Relaxed surfaces of CsLa5Ni12Ge12 (P2/c)

Miller indices refer to the conventional cell with roughly a = 32.0 Å, b = 4.2 Å, c = 8.4 Å, beta = 99.3°. A slab's termination, or an adsorbate's site, needn't be the most stable one. Unless it was free, the lattice is the bulk crystal's, which may come from another functional.

A (310) slab (6 Cs, 72 Ge, 30 La and 72 Ni atoms), relaxed in r2SCAN with the first 68 atoms held:
180
Lattice="8.3536 0 0 3.1775 34.0558 0 0 0 28.121" pbc="T T F"
La 5.693 17.73 11.982
La 9.87 17.725 11.992
La 3.677 12.351 12.113
La 7.854 12.356 12.101
Cs 5.266 29.385 12.097
Cs 9.443 29.377 12.118
La 1.661 6.981 12.222
La 5.838 6.977 12.233
La 3.846 1.658 12.393
La 8.023 1.675 12.352
Ni 5.288 25.519 12.439
Ge 3.137 26.365 12.748
Ni 7.636 20.067 12.788
Ni 1.459 14.687 12.915
Ni 7.798 9.315 13.021
Ni 3.459 19.976 13.016
Ni 6.974 32.744 13.01
Ni 1.6 3.945 13.129
Ni 5.636 14.602 13.128
Ni 9.465 25.25 13.115
Ge 5.566 21.087 13.208
Ni 3.621 9.22 13.26
Ni 5.776 3.841 13.392
Ge 7.743 15.722 13.351
Ge 9.742 21.005 13.414
Ge 5.727 10.338 13.481
Ge 3.566 15.653 13.524
Ge 7.314 26.076 13.473
Ge 4.856 33.606 13.466
Ge 7.887 4.985 13.598
Ge 1.551 10.279 13.63
Ge 3.71 4.918 13.768
Ni 11.151 32.442 13.766
Ge 9.033 33.381 14.029
Ge 5.676 23.823 14.092
Ge 7.821 18.23 14.353
Ni 3.557 24.762 14.355
Ge 1.627 12.869 14.491
Ge 3.644 18.163 14.523
Ge 7.965 7.495 14.597
Ge 5.804 12.81 14.64
Ge 7.395 31.128 14.648
Ge 1.789 2.143 14.707
Ni 5.755 19.307 14.729
Ge 9.852 23.598 14.655
Ge 3.788 7.426 14.77
Ge 5.966 2.061 14.913
Ni 7.91 13.928 14.861
Ni 5.895 8.547 14.993
Ni 9.931 19.203 14.992
Ni 5.244 31.954 15.006
Ni 8.072 3.172 15.105
Ni 3.733 13.833 15.1
Ni 7.734 24.46 15.111
Ni 1.718 8.462 15.206
Ni 3.895 3.081 15.333
Ge 3.218 30.839 15.373
La 7.685 21.49 15.728
Ni 9.42 31.685 15.682
La 3.508 21.474 15.769
La 1.517 16.167 15.899
La 5.693 16.171 15.888
La 3.677 10.793 16.02
La 7.854 10.797 16.008
Cs 5.266 27.827 16.003
Cs 9.443 27.819 16.024
La 1.661 5.423 16.129
La 5.838 5.418 16.139
Cs 4.878 31.36 8.131
La 1.707 8.792 8.542
La 5.822 8.776 8.529
La 3.741 14.186 8.47
La 3.853 3.494 8.689
La 7.953 3.505 8.662
Ge 3.498 27.833 9.076
Ge 7.714 27.591 9.183
Ge 5.662 22.579 9.301
Ge 1.664 1.306 9.424
Ge 7.957 6.619 9.434
Ge 1.655 11.889 9.445
Ge 5.809 11.944 9.441
Ge 7.823 17.202 9.429
Ni 7.774 21.668 9.433
Ni 3.81 0.518 9.488
Ge 3.788 6.612 9.497
Ni 7.911 10.868 9.526
Ni 1.579 16.234 9.519
Ge 3.643 17.242 9.519
Ni 3.565 21.687 9.543
Ge 9.837 22.631 9.452
Ni 5.599 27.162 9.527
Ni 1.703 5.559 9.617
Ni 3.743 10.838 9.558
Ni 5.726 16.234 9.591
Ni 9.807 27.102 9.591
Ni 5.88 5.517 9.704
Ge 5.981 1.145 9.787
Ni 8.069 0.265 10.091
Ge 5.668 25.011 10.201
Ge 7.784 19.639 10.479
Ni 3.602 26.098 10.529
Ge 1.551 14.239 10.635
Ge 3.601 19.689 10.658
Ge 9.799 25.173 10.745
Ge 7.344 32.718 10.746
Ge 7.944 8.927 10.775
Ge 5.792 14.292 10.801
Ni 5.716 20.773 10.84
Ge 1.74 3.596 10.866
Ge 3.775 8.98 10.926
Ni 7.871 15.419 10.942
Ni 5.887 10.115 11.029
Ni 9.833 20.759 10.989
Ge 5.931 3.617 11.051
Ni 8.039 4.795 11.136
Ni 1.653 10.081 11.15
Ni 3.644 15.364 11.089
Ni 7.626 26.086 11.089
Ni 5.207 33.626 11.058
Ni 3.802 4.75 11.266
Ge 3.189 32.506 11.481
Ni 9.35 33.39 11.674
La 7.718 23.067 11.792
La 3.508 23.063 11.854
La 3.813 0.081 16.329
La 8.023 0.085 16.267
Ni 5.358 23.814 16.447
Ge 3.166 24.698 16.64
Ni 7.729 18.398 16.855
Ni 7.887 7.784 17.032
Ni 1.525 13.067 16.971
Ni 3.492 18.353 16.985
Ni 7.083 31.118 17.032
Ni 1.698 2.389 17.132
Ni 5.644 13.033 17.092
Ge 5.6 19.531 17.07
Ni 9.502 23.578 17.063
Ni 3.66 7.729 17.179
Ge 7.756 14.168 17.195
Ni 5.815 2.376 17.281
Ge 5.739 8.856 17.32
Ge 3.587 14.221 17.346
Ge 9.791 19.552 17.255
Ge 7.365 24.486 17.375
Ge 4.909 32.031 17.376
Ge 7.93 3.459 17.463
Ge 1.627 8.909 17.486
Ge 3.748 3.509 17.642
Ni 11.106 31.106 17.592
Ge 9.04 32.193 17.92
Ni 3.462 22.883 18.03
Ge 5.55 22.003 18.334
Ni 5.652 17.631 18.417
Ni 5.805 6.914 18.53
Ni 9.828 17.59 18.504
Ni 4.902 30.102 18.53
Ni 7.966 1.461 18.578
Ge 7.888 5.906 18.602
Ni 1.599 6.914 18.602
Ni 3.62 12.281 18.595
Ni 7.788 12.31 18.563
Ge 7.743 16.537 18.624
Ni 7.721 22.631 18.633
Ni 9.11 30.042 18.595
Ge 1.694 0.517 18.67
Ni 3.757 1.48 18.688
Ge 3.708 5.946 18.692
Ge 5.722 11.204 18.68
Ge 1.522 11.259 18.676
Ge 3.574 16.529 18.687
Ge 9.868 21.842 18.697
Ge 5.869 0.569 18.82
Ge 6.995 29.613 18.938
Ge 2.857 29.371 19.045
La 7.678 19.654 19.432
La 3.578 19.643 19.459
La 1.47 14.357 19.579
La 5.709 14.372 19.592
La 7.79 8.962 19.651
Cs 9.831 25.844 19.99

A (101) slab (4 Cs, 48 Ge, 20 La and 48 Ni atoms), relaxed in r2SCAN with the first 60 atoms held:
120
Lattice="4.2058 0 0 0 34.4042 0 0 0 33.3883" pbc="T T F"
Ge 0.303 9.981 13.437
Ge 2.194 15.511 13.405
Ni 2.467 8.943 13.46
Ge 0.08 20.892 13.452
Ge 2.01 26.296 13.491
Ge 4.095 31.685 13.555
Ni 0.123 14.403 13.677
Ni 2.218 19.811 13.732
Ni 4.078 25.212 13.774
Ni 1.962 30.609 13.809
Ni 3.799 1.599 13.892
Ge 1.712 2.586 13.927
La 2.125 12.206 14.671
Cs 0.012 5.749 14.801
La 4.2 17.553 14.76
La 2.096 22.951 14.801
La 4.2 28.349 14.842
La 2.125 33.696 14.932
Ge 1.712 8.911 15.676
Ni 3.799 9.899 15.711
Ni 1.962 15.293 15.793
Ni 4.078 20.69 15.829
Ni 2.218 26.091 15.871
Ni 0.123 31.499 15.925
Ge 4.095 14.217 16.048
Ni 2.467 2.555 16.143
Ge 2.01 19.606 16.111
Ge 0.303 1.517 16.166
Ge 0.08 25.01 16.15
Ge 2.194 30.391 16.198
Ge 2.012 17.154 17.245
Ni 1.739 10.585 17.3
Ge 3.902 11.623 17.277
Ge 4.126 22.535 17.292
Ge 2.196 27.938 17.332
Ge 0.111 33.327 17.395
Ni 4.083 16.046 17.518
Ni 1.988 21.454 17.572
Ni 0.128 26.855 17.614
Ni 2.244 32.251 17.649
Ni 0.407 3.242 17.732
Ge 2.493 4.229 17.767
La 2.081 13.848 18.511
Cs 4.194 7.391 18.642
La 0.006 19.195 18.601
La 2.109 24.594 18.642
La 0.006 29.992 18.682
La 2.081 0.934 18.772
Ge 2.493 10.554 19.516
Ni 0.407 11.541 19.551
Ni 2.244 16.936 19.634
Ni 0.128 22.332 19.669
Ni 1.988 27.733 19.711
Ni 4.083 33.141 19.765
Ge 0.111 15.86 19.888
Ge 3.902 3.159 20.006
Ni 1.739 4.198 19.983
Ge 2.196 21.249 19.951
Ge 4.126 26.652 19.991
Ge 2.012 32.033 20.038
Ge 0.101 21.651 8.48
Ge 2.217 27.143 8.53
Ge 0.257 32.562 8.512
Ni 2.214 22.608 8.571
Ni 0.124 28.084 8.604
Ni 2.383 33.477 8.739
Ge 0.064 19.041 9.527
Ge 2.224 24.623 9.672
Ge 0.136 30.102 9.682
Ni 0.139 23.537 9.917
Ni 2.262 29.004 9.986
Ge 2.452 0.927 10.083
Ni 0.353 34.351 10.054
Ni 2.165 18.323 10.197
Cs 0.178 4.092 10.751
La 2.155 21.193 10.881
La 0.05 26.671 10.932
La 0.058 15.922 10.956
La 2.134 32.049 11.043
La 2.274 10.476 11.088
Ge 2.43 7.351 11.695
Ge 0.16 12.641 11.938
Ni 0.026 18.962 11.939
Ni 0.322 8.237 11.958
Ni 2.262 13.627 12.117
Ni 2.009 24.432 12.054
Ni 4.125 29.846 12.073
Ni 1.726 0.927 12.319
Ge 4.139 23.357 12.288
Ge 2.044 28.759 12.339
Ge 3.886 34.307 12.319
Ge 2.127 17.898 12.419
Ge 4.186 24.248 20.983
Ni 2.483 12.221 21.12
Ge 0.323 13.244 21.126
Ge 2.171 18.805 21.114
Ni 4.113 28.556 21.263
Ni 1.948 33.951 21.305
Ni 0.092 17.715 21.355
Ge 2.016 29.569 21.433
Ge 4.049 0.563 21.486
Ni 3.888 4.911 21.481
Ni 2.077 23.187 21.465
Ge 1.781 5.804 21.734
La 4.129 31.769 22.307
La 1.937 2.692 22.37
La 2.072 15.526 22.398
La 2.07 26.269 22.42
La 4.151 20.946 22.536
Cs 4.042 9.071 22.678
Ni 4.114 23.84 23.205
Ge 1.758 12.242 23.359
Ni 3.856 13.222 23.392
Ni 1.943 18.599 23.471
Ge 4.067 17.495 23.75
Ge 2.013 23.119 23.866
Ni 1.825 14.101 24.699
Ni 4.082 19.513 24.842
Ge 3.95 15.016 24.928
Ge 1.989 20.468 24.923

A (101) slab (6 Cs, 72 Ge, 30 La and 72 Ni atoms), relaxed in r2SCAN with the first 60 atoms held:
180
Lattice="4.2058 0 0 0 34.4042 0 0 0 41.0688" pbc="T T F"
Ge 2.012 17.154 17.245
Ni 1.739 10.585 17.3
Ge 3.902 11.623 17.277
Ge 4.126 22.535 17.292
Ge 2.196 27.938 17.332
Ge 0.111 33.327 17.395
Ni 4.083 16.046 17.518
Ni 1.988 21.454 17.572
Ni 0.128 26.855 17.614
Ni 2.244 32.251 17.649
Ni 0.407 3.242 17.732
Ge 2.493 4.229 17.767
La 2.081 13.848 18.511
Cs 4.194 7.391 18.642
La 0.006 19.195 18.601
La 2.109 24.594 18.642
La 0.006 29.992 18.682
La 2.081 0.934 18.772
Ge 2.493 10.554 19.516
Ni 0.407 11.541 19.551
Ni 2.244 16.936 19.634
Ni 0.128 22.332 19.669
Ni 1.988 27.733 19.711
Ni 4.083 33.141 19.765
Ge 0.111 15.86 19.888
Ge 3.902 3.159 20.006
Ni 1.739 4.198 19.983
Ge 2.196 21.249 19.951
Ge 4.126 26.652 19.991
Ge 2.012 32.033 20.038
Ni 2.467 12.228 21.14
Ge 0.303 13.266 21.117
Ge 2.194 18.796 21.085
Ge 0.08 24.177 21.133
Ge 4.095 0.566 21.235
Ge 2.01 29.581 21.172
Ni 0.123 17.689 21.358
Ni 2.218 23.096 21.413
Ni 4.078 28.497 21.454
Ni 1.962 33.894 21.49
Ni 3.799 4.884 21.572
Ge 1.712 5.872 21.607
La 2.125 15.491 22.351
La 4.2 20.838 22.441
Cs 0.012 9.034 22.482
La 2.096 26.236 22.482
La 4.2 31.634 22.523
La 2.125 2.577 22.612
Ge 1.712 12.196 23.356
Ni 3.799 13.184 23.391
Ni 1.962 18.579 23.474
Ni 4.078 23.975 23.509
Ni 0.123 0.379 23.606
Ni 2.218 29.376 23.551
Ge 4.095 17.502 23.729
Ge 0.303 4.802 23.846
Ni 2.467 5.84 23.823
Ge 2.01 22.892 23.792
Ge 0.08 28.295 23.831
Ge 2.194 33.676 23.878
Ge 0.103 21.624 8.469
Ge 2.212 27.144 8.546
Ge 0.238 32.571 8.522
Ni 2.216 22.582 8.555
Ni 0.117 28.085 8.617
Ni 2.363 33.482 8.759
Ge 0.053 19.002 9.521
Ge 2.224 24.6 9.65
Ge 0.12 30.113 9.674
Ni 0.139 23.514 9.905
Ni 2.248 29.008 10.005
Ge 2.426 0.938 10.094
Ni 0.33 34.363 10.061
Ni 2.15 18.292 10.231
Cs 0.141 4.098 10.732
La 2.162 21.154 10.863
La 0.052 26.635 10.93
La 0.055 15.932 10.962
La 2.241 10.487 11.083
La 2.118 32.052 11.059
Ge 2.396 7.372 11.65
Ni 0.288 8.257 11.945
Ge 0.13 12.661 11.875
Ni 4.201 18.91 11.907
Ni 2.041 24.383 12.031
Ni 4.15 29.808 12.049
Ni 2.232 13.673 12.09
Ni 1.687 0.966 12.332
Ge 4.168 23.303 12.272
Ge 2.063 28.724 12.349
Ge 3.847 34.358 12.317
Ge 2.107 17.933 12.48
Ni 2.428 8.942 13.426
Ge 0.129 20.82 13.392
Ge 0.275 9.967 13.481
Ge 2.192 15.535 13.456
Ge 2.003 26.232 13.494
Ni 0.111 14.385 13.575
Ge 4.051 31.624 13.563
Ni 4.064 25.145 13.749
Ni 2.278 19.831 13.843
Ni 1.9 30.563 13.817
Ni 3.754 1.645 13.913
Ge 1.667 2.628 13.942
La 2.103 12.24 14.626
Cs 4.123 5.783 14.732
La 0 17.53 14.823
La 2.113 22.91 14.792
La 0.002 28.299 14.838
La 2.103 33.692 14.896
Ge 1.67 8.923 15.669
Ni 3.759 9.911 15.729
Ni 1.956 15.292 15.831
Ni 4.134 20.678 15.787
Ni 2.237 26.083 15.88
Ni 0.142 31.499 15.926
Ge 4.086 14.214 16.013
Ni 2.446 2.561 16.145
Ge 0.097 24.997 16.142
Ge 0.285 1.52 16.17
Ge 2.051 19.606 16.16
Ge 2.21 30.391 16.187
Ge 1.991 20.445 24.947
Ge 4.145 25.83 24.925
Ni 1.757 13.873 24.979
Ge 3.918 14.914 24.954
Ge 2.182 31.229 25.041
Ge 0.143 2.204 25.106
Ni 4.056 19.337 25.191
Ni 0.105 30.15 25.234
Ni 2.284 1.113 25.304
Ni 2.018 24.757 25.288
Ni 0.446 6.522 25.386
Ge 2.535 7.508 25.448
La 2.106 17.164 26.232
La 0.008 22.545 26.287
La 2.098 27.934 26.255
Cs 0.069 10.662 26.388
La 4.205 33.247 26.389
La 2.104 4.191 26.478
Ge 2.538 13.834 27.185
Ni 0.452 14.819 27.217
Ni 0.196 25.639 27.241
Ni 2.314 20.315 27.339
Ni 4.072 2.03 27.539
Ni 2.007 31.072 27.514
Ge 3.932 6.467 27.637
Ge 0.166 19.246 27.557
Ge 4.126 29.952 27.604
Ge 1.992 0.87 27.669
Ni 1.78 7.495 27.688
Ge 2.24 24.65 27.684
Ge 4.146 27.533 28.599
Ni 2.526 15.504 28.792
Ge 0.366 16.517 28.814
Ge 2.181 22.168 28.806
Ni 1.962 2.796 28.989
Ni 4.119 31.828 28.963
Ni 0.1 21.071 29.063
Ge 4.066 3.834 29.205
Ni 3.925 8.186 29.168
Ni 2.025 26.56 29.177
Ge 2.019 32.867 29.168
Ge 1.819 9.081 29.452
La 4.127 0.655 30.002
La 1.96 5.974 30.038
La 2.094 18.845 30.071
La 2.062 29.564 30.087
La 4.168 24.299 30.23
Cs 4.067 12.378 30.379
Ni 4.117 27.174 30.847
Ge 1.787 15.551 31.033
Ni 3.884 16.531 31.071
Ni 1.959 21.92 31.15
Ge 4.086 20.813 31.446
Ge 2.019 26.466 31.554
Ni 1.85 17.417 32.364
Ni 4.095 22.838 32.525
Ge 3.974 18.33 32.602
Ge 2.002 23.794 32.604

A (310) slab (6 Cs, 72 Ge, 30 La and 72 Ni atoms), relaxed in r2SCAN with the first 62 atoms held:
180
Lattice="8.3536 0 0 3.1775 34.0558 0 0 0 28.0374" pbc="T T F"
Ge 9.033 31.823 12.034
Ge 5.676 22.264 12.097
Ge 7.821 16.672 12.358
Ni 3.557 23.204 12.359
Ge 1.627 11.311 12.496
Ge 3.644 16.605 12.528
Ge 7.965 5.937 12.602
Ge 5.804 11.252 12.645
Ge 1.789 0.584 12.712
Ni 5.755 17.749 12.734
Ge 9.852 22.04 12.66
Ge 7.395 29.57 12.653
Ge 3.788 5.867 12.775
Ge 5.966 0.502 12.918
Ni 7.91 12.37 12.866
Ni 5.895 6.988 12.998
Ni 9.931 17.645 12.997
Ni 5.244 30.396 13.011
Ni 8.072 1.614 13.11
Ni 3.733 12.275 13.105
Ni 7.734 22.902 13.116
Ni 1.718 6.903 13.211
Ni 3.895 1.523 13.338
Ge 3.218 29.28 13.378
La 7.685 19.932 13.733
Ni 9.42 30.126 13.687
La 3.508 19.915 13.774
La 1.517 14.609 13.904
La 5.693 14.613 13.893
La 3.677 9.234 14.025
La 7.854 9.239 14.013
Cs 5.266 26.269 14.008
Cs 9.443 26.26 14.029
La 1.661 3.864 14.134
La 5.838 3.86 14.144
La 7.023 32.597 14.305
La 11.2 32.614 14.263
Ni 5.288 22.403 14.351
Ni 7.636 16.95 14.699
Ge 3.137 23.249 14.659
Ni 1.459 11.57 14.826
Ni 7.798 6.199 14.933
Ni 3.459 16.86 14.927
Ni 6.974 29.627 14.922
Ni 1.6 0.829 15.041
Ni 5.636 11.485 15.039
Ni 9.465 22.133 15.026
Ge 5.566 17.971 15.119
Ni 3.621 6.104 15.171
Ni 5.776 0.724 15.303
Ge 7.743 12.606 15.262
Ge 9.742 17.889 15.325
Ge 5.727 7.222 15.393
Ge 3.566 12.537 15.436
Ge 7.314 22.96 15.385
Ge 4.856 30.49 15.377
Ge 7.887 1.869 15.51
Ge 1.551 7.162 15.542
Ge 3.71 1.801 15.679
Ni 2.798 29.325 15.678
Ge 9.033 30.265 15.941
Ge 5.676 20.706 16.003
Ge 5.805 23.576 8.195
Ge 7.753 18.171 8.535
Ge 3.544 18.246 8.596
Ni 3.646 24.14 8.551
Ge 1.548 12.872 8.655
Ge 5.695 12.878 8.716
Ge 3.688 7.524 8.835
Ge 7.877 7.534 8.78
Ge 9.79 23.62 8.771
Ge 7.427 31.314 8.772
Ge 1.691 2.213 8.886
Ge 5.85 2.255 8.944
Ni 5.654 18.962 9.187
Ni 7.798 13.587 9.317
Ni 9.809 18.954 9.285
Ni 7.662 24.137 9.304
Ge 3.146 31.113 9.331
Ni 5.288 31.834 9.333
Ni 3.614 13.571 9.402
Ni 1.599 8.215 9.511
Ni 5.781 8.252 9.452
Ni 3.757 2.906 9.634
Ni 7.951 2.929 9.552
La 7.754 21.384 9.625
La 3.543 21.453 9.64
Cs 9.352 27.782 9.711
La 5.651 16.147 9.835
Cs 5.24 27.925 9.78
La 1.511 16.126 9.854
Ni 9.357 31.509 9.85
La 3.64 10.749 9.962
La 7.833 10.789 9.959
La 1.648 5.415 10.09
La 5.797 5.425 10.085
La 3.836 0.135 10.242
La 7.936 0.129 10.198
Ni 5.314 23.903 10.436
Ge 3.152 24.794 10.707
Ni 7.668 18.527 10.857
Ni 1.484 13.147 10.988
Ni 3.535 18.46 10.969
Ni 7.822 7.787 11.108
Ni 5.695 13.074 11.086
Ni 6.974 31.231 11.066
Ni 1.628 2.443 11.217
Ni 3.686 7.695 11.22
Ni 9.468 23.718 11.162
Ni 5.845 2.338 11.347
Ge 5.603 19.619 11.364
Ge 7.766 14.222 11.496
Ge 9.784 19.476 11.497
Ge 7.303 24.522 11.501
Ge 5.749 8.852 11.642
Ge 3.593 14.105 11.607
Ge 4.843 32.133 11.576
Ge 1.584 8.744 11.717
Ni 11.164 30.892 11.714
Ge 7.909 3.491 11.753
Ge 3.744 3.381 11.858
Ge 7.787 15.092 16.179
Ge 1.594 9.73 16.321
Ge 3.622 14.982 16.284
Ni 3.545 21.637 16.323
Ge 7.938 4.369 16.43
Ge 5.782 9.622 16.396
Ge 3.765 4.251 16.542
Ge 9.866 20.396 16.462
Ge 7.405 28.007 16.536
Ge 4.925 33.054 16.541
Ni 5.686 16.136 16.69
Ge 9.105 32.91 16.673
Ni 7.845 10.779 16.817
Ni 1.55 16.031 16.82
Ni 3.709 10.686 16.93
Ni 5.241 28.811 16.876
Ni 1.693 5.326 17.05
Ni 5.836 5.399 16.951
Ni 7.734 21.298 16.971
Ni 7.996 0.013 17.069
Ni 7.04 34.003 17.181
Ge 3.203 27.735 17.33
Ni 9.395 28.626 17.601
La 3.595 18.344 17.839
La 7.695 18.339 17.795
La 1.53 13.058 17.947
La 5.734 13.049 17.953
La 3.698 7.684 18.079
La 7.891 7.724 18.075
La 1.667 2.348 18.184
La 5.88 2.326 18.202
Ni 5.352 21.02 18.187
Cs 9.468 24.604 18.257
Cs 5.356 24.748 18.326
Ni 7.774 15.568 18.403
La 6.955 31.145 18.412
La 11.166 31.076 18.397
Ni 1.579 10.258 18.526
Ni 3.58 15.544 18.485
Ni 7.917 4.903 18.635
Ni 5.75 10.222 18.585
Ni 3.734 4.886 18.721
Ni 9.421 20.695 18.704
Ge 3.209 21.416 18.706
Ni 7.047 28.392 18.734
Ni 4.899 33.575 18.753
Ni 9.054 33.567 18.85
Ge 5.682 16.219 19.093
Ge 7.843 10.949 19.202
Ge 9.84 16.261 19.152
Ge 5.836 5.595 19.322
Ge 3.654 10.939 19.257
Ge 7.282 21.215 19.265
Ge 4.919 28.909 19.267
Ge 7.987 0.227 19.441
Ge 1.629 5.601 19.382
Ge 3.778 0.303 19.502
Ni 2.709 28.389 19.487
Ge 8.903 28.954 19.842

A (302) slab (6 Cs, 72 Ge, 30 La and 72 Ni atoms), relaxed in r2SCAN with the first 74 atoms held:
180
Lattice="4.2058 0 0 0 72.5014 0 0 0 27.6137" pbc="T T F"
Ni 2.467 0.027 11.835
Ni 4.083 13.587 11.773
Ni 1.739 36.277 11.835
Ni 0.123 49.838 11.773
Ge 3.902 9.164 12.002
La 2.109 22.206 11.985
Ge 3.902 35.247 11.967
Ge 0.303 45.415 12.002
La 2.096 58.456 11.985
Ge 0.303 71.498 11.967
Ni 1.739 8.134 12.134
Ni 2.467 44.385 12.134
Ni 4.083 30.824 12.197
Ni 0.123 67.075 12.197
La 0.006 16.833 12.516
La 4.2 53.084 12.516
Ge 2.012 29.751 12.585
Ge 2.194 66.002 12.585
Ni 1.988 25.441 12.715
Ni 2.218 61.692 12.715
La 2.081 11.507 12.993
La 2.125 47.758 12.993
Ge 4.126 24.396 13.108
Ge 0.08 60.647 13.108
Ni 0.128 20.066 13.246
Ni 4.078 56.317 13.246
Ni 0.407 0.878 13.342
Ge 2.493 1.863 13.272
Ni 3.799 37.128 13.342
Ge 1.712 38.114 13.272
Ge 4.095 32.798 13.464
Ge 0.111 69.049 13.464
Ge 2.196 19.019 13.641
Ge 2.01 55.269 13.641
Cs 4.194 5.1 13.807
Ni 2.244 14.696 13.782
Ni 1.962 31.755 13.831
Cs 0.012 41.351 13.807
Ni 1.962 50.947 13.782
Ni 2.244 68.006 13.831
Ge 2.01 27.433 13.972
Ge 2.196 63.683 13.972
Ge 0.111 13.653 14.15
Ge 4.095 49.904 14.15
Ge 2.493 8.338 14.341
Ni 0.407 9.323 14.272
Ge 1.712 44.588 14.341
Ni 3.799 45.574 14.272
Ni 4.078 26.385 14.368
Ni 0.128 62.636 14.368
Ge 0.08 22.055 14.506
Ge 4.126 58.306 14.506
La 2.125 34.944 14.621
La 2.081 71.195 14.621
Ni 2.218 21.01 14.899
Ni 1.988 57.261 14.899
Ge 2.194 16.7 15.029
Ge 2.012 52.951 15.029
La 4.2 29.618 15.098
La 0.006 65.869 15.098
Ni 0.123 15.627 15.417
Ni 4.083 51.878 15.417
Ni 1.739 2.067 15.479
Ni 2.467 38.317 15.479
Ge 3.902 1.037 15.612
Ge 0.303 11.204 15.646
La 2.096 24.246 15.629
Ge 0.303 37.287 15.612
Ge 3.902 47.455 15.646
La 2.109 60.496 15.629
Ni 2.467 10.174 15.779
Ni 0.123 32.864 15.841
Ni 1.739 46.425 15.779
Ni 4.083 69.115 15.841
Ge 0.246 33.126 8.357
Ge 3.96 69.376 8.357
Ni 2.374 34.059 8.479
Ni 1.832 70.31 8.479
La 2.114 19.919 8.609
La 2.092 56.169 8.609
Ni 0.107 28.665 8.945
Ni 4.099 64.916 8.945
Ge 2.197 27.711 8.966
Ge 2.008 63.962 8.966
La 4.137 14.62 9.106
La 0.069 50.87 9.106
Ge 0.046 22.2 9.266
Ge 4.159 58.451 9.266
Ni 2.159 23.179 9.466
Ni 2.047 59.429 9.466
La 1.939 9.383 9.601
Ge 2.441 36.05 9.611
La 2.267 45.634 9.601
Ge 1.765 72.301 9.611
Ni 0.34 35.073 9.69
Ni 3.866 71.324 9.69
Ge 2.042 16.869 9.75
Ni 4.146 17.938 9.84
Ge 0.117 30.795 9.797
Ge 2.163 53.12 9.75
Ni 0.06 54.188 9.84
Ge 4.089 67.046 9.797
Cs 4.037 3.014 9.966
Cs 0.168 39.265 9.966
Ni 2.241 29.726 10.209
Ni 1.965 65.977 10.209
Ge 4.052 11.581 10.267
Ge 2.186 25.318 10.336
Ge 0.154 47.832 10.267
Ge 2.02 61.569 10.336
Ni 1.952 12.635 10.35
Ni 2.254 48.886 10.35
Ge 1.778 6.355 10.556
Ni 0.091 24.235 10.635
Ge 2.427 42.606 10.556
Ni 4.114 60.486 10.635
Ni 3.885 7.269 10.716
Ni 0.321 43.52 10.716
Ge 4.17 20.022 10.905
La 2.117 32.889 10.925
Ge 0.035 56.272 10.905
La 2.089 69.139 10.925
Ni 2.044 18.887 11.199
Ni 2.162 55.138 11.199
Ge 2.006 14.698 11.418
La 0.026 27.497 11.38
Ge 2.2 50.949 11.418
La 4.18 63.748 11.38
La 4.193 18.895 16.23
Ge 2.201 31.742 16.193
La 0.013 55.145 16.23
Ge 2.004 67.992 16.193
Ni 2.184 27.537 16.411
Ni 2.021 63.788 16.411
La 2.096 13.56 16.674
Ge 0.062 26.446 16.731
La 2.11 49.811 16.674
Ge 4.144 62.697 16.731
Ni 3.883 2.932 16.895
Ni 4.126 22.087 16.889
Ni 0.323 39.183 16.895
Ni 0.08 58.337 16.889
Ge 1.776 3.843 17.06
Ge 2.429 40.094 17.06
Ni 2.257 33.813 17.249
Ni 1.949 70.064 17.249
Ge 2.036 21.037 17.285
Ge 0.156 34.864 17.342
Ge 2.169 57.287 17.285
Ge 4.05 71.114 17.342
Ni 1.982 16.695 17.42
Ni 2.223 52.946 17.42
Ni 0.094 28.58 17.604
Ni 4.111 64.831 17.604
Cs 4.034 7.183 17.653
Cs 0.171 43.433 17.653
Ge 4.101 15.638 17.817
Ge 2.194 29.555 17.817
Ge 0.105 51.889 17.817
Ge 2.012 65.806 17.817
Ni 3.863 11.381 17.921
Ni 0.342 47.632 17.921
La 1.94 0.813 18.01
Ge 1.761 10.405 17.997
La 2.266 37.064 18.01
Ge 2.444 46.656 17.997
Ni 2.054 23.174 18.119
Ge 4.163 24.131 18.087
Ni 2.152 59.424 18.119
Ge 0.043 60.381 18.087
La 0.08 31.807 18.486
La 4.126 68.058 18.486
Ni 4.118 17.748 18.695
Ge 2.026 18.692 18.686
Ni 0.088 53.999 18.695
Ge 2.18 54.943 18.686
Ni 1.829 12.393 19.13
Ni 2.377 48.644 19.13
Ge 3.957 13.322 19.265
Ge 0.249 49.573 19.265
